Relaxed structures from a DFT study of the aqueous equilibrium [Ta(C3H2O4)(OH)3(H2O)] + C3H4O4 ⇌ [Ta(C3H2O4)(C3H3O4)(OH)2(H2O)] + H2O; ligand, in any protonation state: malonate

They can include metastable forms and fragments. Learned potentials proposed many of the starting structures.

A dissolved species (6 C, 11 H, 12 O and 1 Ta atoms, singlet), relaxed in B3LYP-D4 in a continuum of water:
30
pbc="F F F"
Ta -0.019 -0.854 -1.264
O -5.57 2.897 -0.343
C -4.747 2.087 0.049
O -4.722 1.705 1.316
C -3.731 1.481 -0.905
C -2.684 0.549 -0.339
O -1.813 0.13 -1.193
O -2.681 0.209 0.857
H -3.224 2.301 -1.437
H -4.289 0.929 -1.681
O 5.41 0.012 0.434
C 4.102 -0.166 0.561
O 3.311 0.763 0.583
C 3.74 -1.628 0.7
C 2.243 -1.838 0.662
O 1.695 -1.63 -0.503
O 1.6 -2.157 1.663
H 4.22 -2.185 -0.119
H 4.156 -1.992 1.65
O -0.476 -2.175 -2.328
O 0.812 0.323 -2.553
O 0.56 0.906 0.239
O -0.803 -1.692 0.606
H -3.971 1.054 1.442
H 5.614 0.966 0.373
H 1.187 1.178 -2.288
H 1.522 0.914 0.45
H 0.094 0.919 1.089
H -0.072 -1.914 1.242
H -1.464 -1.094 1.035

A dissolved species (6 C, 7 H, 10 O and 1 Ta atoms, singlet), relaxed in B3LYP-D4 in a continuum of water:
24
pbc="F F F"
Ta 1.148 -0.783 -0.035
O 1.931 1.047 -0.201
C 1.66 2.266 -0.602
O 2.367 3.216 -0.315
C 0.453 2.444 -1.51
C -0.7 1.514 -1.285
O -0.6 0.367 -0.835
O -1.858 2 -1.645
H 0.807 2.238 -2.539
H 0.112 3.486 -1.49
O 0.341 -0.181 1.718
C -0.723 -0.442 2.441
O -0.878 0.036 3.556
C -1.77 -1.34 1.808
C -1.249 -2.493 0.971
O -0.213 -2.247 0.197
O -1.787 -3.59 0.986
H -2.349 -0.696 1.12
H -2.454 -1.716 2.576
O 1.379 -1.296 -1.833
O 2.663 -1.602 0.736
H -2.568 1.337 -1.521
H 0.872 -1.496 -2.633
H 3.413 -2.07 0.336

A dissolved species (6 C, 9 H, 11 O and 1 Ta atoms, singlet), relaxed in B3LYP-D4 in a continuum of water:
27
pbc="F F F"
Ta 0.81 0.869 -0.969
O 4.339 -0.876 0.413
C 3.129 -0.738 0.332
O 2.589 0.017 -0.605
C 2.187 -1.473 1.268
C 0.934 -0.743 1.708
O 0.458 0.159 0.896
O 0.37 -1.016 2.765
H 2.738 -1.83 2.146
H 1.835 -2.365 0.716
O -2.235 -0.578 1.798
C -2.506 0.685 1.484
O -2.182 1.635 2.169
C -3.22 0.795 0.147
C -2.265 0.309 -0.929
O -1.179 1.045 -1.056
O -2.448 -0.705 -1.587
H -4.119 0.166 0.146
H -3.482 1.846 -0.032
O 1.186 2.63 -0.412
O 1.215 1.064 -2.797
O 0.266 -1.256 -1.549
H -1.526 -0.628 2.485
H 1.537 3.409 -0.871
H 1.451 0.581 -3.601
H -0.679 -1.345 -1.81
H 0.797 -1.657 -2.257

A dissolved species (6 C, 7 H, 10 O and 1 Ta atoms, singlet), relaxed in B3LYP-D4 in a continuum of water:
24
pbc="F F F"
Ta 0.704 -0.465 -0.045
O -0.469 -1.69 -1.105
C -1.549 -2.419 -0.897
O -1.981 -3.182 -1.743
C -2.251 -2.224 0.436
C -1.381 -1.972 1.649
O -0.317 -1.197 1.46
O -1.649 -2.412 2.75
H -2.876 -1.318 0.318
H -2.919 -3.07 0.631
O 1.526 0.944 1.102
C 1.347 2.232 1.346
O 1.765 2.754 2.364
C 0.643 3.021 0.259
C -0.573 2.362 -0.366
O -0.517 1.056 -0.531
O -1.544 3.009 -0.719
H 0.376 4.017 0.63
H 1.379 3.146 -0.558
O 1.571 0.176 -1.921
O 2.244 -1.531 0.047
H 1.056 0.676 -2.579
H 2.219 -0.375 -2.394
H 3.196 -1.541 -0.13

A dissolved species with 12 outer waters (6 C, 31 H, 22 O and 1 Ta atoms, singlet), relaxed in B3LYP-D4 in a continuum of water:
60
pbc="F F F"
Ta 0.406 -1.023 1.251
O 1.375 0.669 1.76
C 1.28 1.964 1.633
O 2.072 2.726 2.178
C 0.192 2.513 0.733
C -1.089 1.732 0.652
O -1.138 0.496 0.814
O -2.136 2.418 0.361
H 0.611 2.507 -0.292
H -0.015 3.559 0.988
O -0.573 -1.026 3.036
C -1.741 -1.395 3.498
O -2.033 -1.291 4.682
C -2.742 -1.928 2.487
C -2.18 -2.76 1.352
O -1.043 -2.387 0.832
O -2.797 -3.73 0.915
H -3.202 -1.04 2.015
H -3.534 -2.482 3.001
O 0.717 -0.921 -0.632
O 1.802 -2.131 1.731
H -3.034 1.82 0.151
H -0.038 -0.899 -1.287
H 2.783 -2.375 1.549
O 4.258 -2.595 1.257
H 4.38 -3.158 0.477
H 4.537 -1.678 0.975
O 4.441 1.471 2.962
H 5.156 2.029 2.61
H 3.611 1.957 2.753
O 2.898 0.745 -1.178
H 3.187 0.593 -2.091
H 2.116 0.162 -1.057
O -2.71 3.082 -3.786
H -2.389 3.626 -3.025
H -1.935 2.965 -4.356
O 6.636 2.16 0.912
H 6.085 1.395 0.643
H 6.349 2.883 0.335
O 4.801 -0.036 0.654
H 4.117 0.245 -0.004
H 4.538 0.395 1.502
O -1.542 -1.029 -2.053
H -1.534 -1.874 -2.581
H -2.013 -1.263 -1.237
O -3.614 0.691 -2.768
H -2.833 0.103 -2.653
H -3.261 1.532 -3.151
O -1.958 4.541 -1.574
H -1.981 3.89 -0.846
H -1.038 4.848 -1.6
O -4.133 1.114 -0.226
H -4.015 0.963 -1.218
H -4.936 1.649 -0.122
O -1.477 -3.379 -3.368
H -1.573 -4.028 -2.623
H -2.256 -3.517 -3.927
O -1.633 -5.055 -1.224
H -2.168 -5.851 -1.362
H -2.053 -4.592 -0.459

A dissolved species with 12 outer waters (6 C, 31 H, 22 O and 1 Ta atoms, singlet), relaxed in B3LYP-D4 in a continuum of water:
60
pbc="F F F"
Ta 2.315 0.858 0.408
O 2.905 2.756 0.607
C 2.418 3.978 0.661
O 3.109 4.931 0.977
C 0.971 4.158 0.24
C 0.029 3.061 0.644
O 0.378 1.861 0.681
O -1.177 3.416 0.904
H 0.969 4.164 -0.867
H 0.597 5.13 0.579
O 2.149 0.66 2.435
C 1.388 0.034 3.286
O 1.561 0.13 4.5
C 0.24 -0.787 2.732
C 0.466 -1.458 1.396
O 1.217 -0.866 0.524
O -0.086 -2.534 1.133
H -0.596 -0.08 2.577
H -0.089 -1.524 3.474
O 1.896 0.832 -1.422
O 4.055 0.134 0.298
H -1.805 2.579 1.11
H 1.092 0.396 -1.865
H 4.433 -0.086 -0.601
O 2.874 2.548 4.971
H 2.8 2.779 5.909
H 2.5 1.64 4.901
O 0.019 -3.041 -1.566
H 0.031 -2.939 -0.582
H 0.827 -3.524 -1.793
O -3.763 -2.335 -0.537
H -3.415 -2.646 0.331
H -3.341 -2.916 -1.209
O 0.925 3.791 3.395
H 1.615 3.381 3.965
H 0.122 3.289 3.593
O -2.782 -2.429 -4.885
H -2.658 -3.06 -5.611
H -2.646 -2.956 -4.06
O -2.623 1.43 1.345
H -3.55 1.681 1.476
H -2.6 0.894 0.492
O -2.573 0.096 -0.925
H -1.712 -0.056 -1.378
H -2.982 -0.799 -0.809
O -0.966 -0.39 -4.928
H -1.449 0.416 -5.166
H -1.642 -1.115 -4.954
O -2.41 -3.767 -2.513
H -1.488 -3.607 -2.186
H -2.519 -4.729 -2.54
O 4.601 -0.239 -2.288
H 4.633 -1.162 -2.585
H 3.68 0.042 -2.441
O -2.698 -3.036 1.936
H -2.797 -3.967 2.186
H -1.738 -2.92 1.761
O -0.196 -0.391 -2.324
H -0.064 -1.346 -2.113
H -0.449 -0.358 -3.283

A dissolved species with 12 outer waters (6 C, 33 H, 23 O and 1 Ta atoms, singlet), relaxed in B3LYP-D4 in a continuum of water:
63
pbc="F F F"
Ta -0.143 -0.174 0.117
O 3.32 -2.317 0.91
C 2.105 -2.148 0.938
O 1.522 -1.324 0.1
C 1.214 -2.908 1.896
C 0.145 -2.086 2.598
O -0.427 -1.14 1.918
O -0.168 -2.343 3.761
H 1.823 -3.439 2.635
H 0.674 -3.658 1.289
O -3.642 -0.394 3.108
C -3.643 0.818 2.596
O -3.208 1.805 3.175
C -4.202 0.847 1.184
C -3.285 0.028 0.299
O -2.042 0.43 0.32
O -3.658 -0.94 -0.359
H -5.212 0.419 1.167
H -4.221 1.884 0.823
O 0.647 1.317 0.936
O 0.101 0.33 -1.669
O -1.117 -2.01 -0.676
H -3.071 -0.469 3.954
H 1.251 2.056 0.571
H -0.011 0.082 -2.638
H -2.09 -1.889 -0.754
H -0.776 -2.364 -1.565
O 4.188 1.937 1.538
H 4.32 1.215 0.886
H 3.496 2.492 1.132
O -1.057 3.315 2.019
H -0.527 2.535 1.755
H -1.906 2.939 2.32
O 4.448 -0.091 -0.406
H 4.104 -0.931 -0.026
H 5.338 -0.294 -0.731
O -6.34 -1.805 -0.326
H -6.824 -1.213 -0.921
H -5.418 -1.469 -0.341
O -0.035 -0.334 -4.191
H 0.921 -0.247 -4.435
H -0.528 0.253 -4.785
O -0.178 -2.858 -2.953
H -0.341 -2.091 -3.54
H 0.8 -2.804 -2.803
O 2.484 -2.346 -2.509
H 2.327 -1.846 -1.689
H 2.638 -1.656 -3.191
O 2.764 1.378 -2.075
H 1.868 1.032 -1.885
H 3.359 0.843 -1.499
O -0.126 4.792 -0.135
H -0.027 5.723 0.115
H -0.583 4.366 0.629
O 2.099 3.206 -0.024
H 2.354 2.824 -0.891
H 1.388 3.877 -0.18
O 2.672 -0.2 -4.312
H 3.296 -0.03 -5.033
H 2.847 0.481 -3.615
O -2.009 -0.767 5.059
H -2.359 -1.293 5.795
H -1.341 -1.347 4.612

A dissolved species with 12 outer waters (6 C, 33 H, 23 O and 1 Ta atoms, singlet), relaxed in B3LYP-D4 in a continuum of water:
63
pbc="F F F"
Ta 0.564 0.719 -0.627
O 4.286 -0.681 0.803
C 3.063 -0.583 0.743
O 2.487 0.149 -0.172
C 2.171 -1.344 1.703
C 0.911 -0.64 2.165
O 0.277 0.093 1.292
O 0.5 -0.788 3.313
H 2.752 -1.676 2.569
H 1.833 -2.245 1.158
O -3.072 -0.486 1.55
C -3.458 0.621 0.957
O -3.557 1.701 1.528
C -3.749 0.444 -0.517
C -2.473 0.378 -1.337
O -1.419 0.893 -0.753
O -2.446 -0.093 -2.467
H -4.327 -0.473 -0.697
H -4.33 1.303 -0.884
O 0.911 2.564 -0.323
O 0.978 0.755 -2.466
O 0.248 -1.394 -1.019
H -2.753 -0.352 2.537
H 1.41 3.093 -1
H 1.131 -0.043 -3.05
H -0.521 -1.913 -0.584
H 0.495 -1.761 -1.894
O 1.43 -1.601 -3.536
H 1.117 -1.869 -4.413
H 2.421 -1.526 -3.597
O 4.314 1.218 -2.08
H 3.825 2.008 -2.379
H 3.765 0.878 -1.344
O 0.846 3.267 2.396
H 1.25 4.14 2.519
H 0.926 3.085 1.435
O -1.845 3.389 3.039
H -2.331 2.787 2.443
H -0.895 3.323 2.78
O 2.31 3.31 -2.515
H 1.797 2.598 -2.943
H 2.198 4.092 -3.077
O 4.088 -1.139 -3.507
H 4.19 -0.249 -3.086
H 4.513 -1.062 -4.375
O -2.286 1.964 5.302
H -3.167 2.2 5.629
H -2.125 2.566 4.529
O -3.455 -3.853 -1.433
H -3.028 -4.554 -1.947
H -3.799 -3.212 -2.105
O -4.395 -1.936 -3.156
H -4.301 -2.154 -4.095
H -3.741 -1.218 -2.991
O -1.668 -2.584 0.186
H -2.178 -1.891 0.651
H -2.317 -3.04 -0.409
O -2.159 -0.376 3.896
H -2.258 0.461 4.419
H -1.191 -0.469 3.729
O 5.63 -2.108 2.796
H 5.483 -3.048 2.616
H 5.125 -1.64 2.095
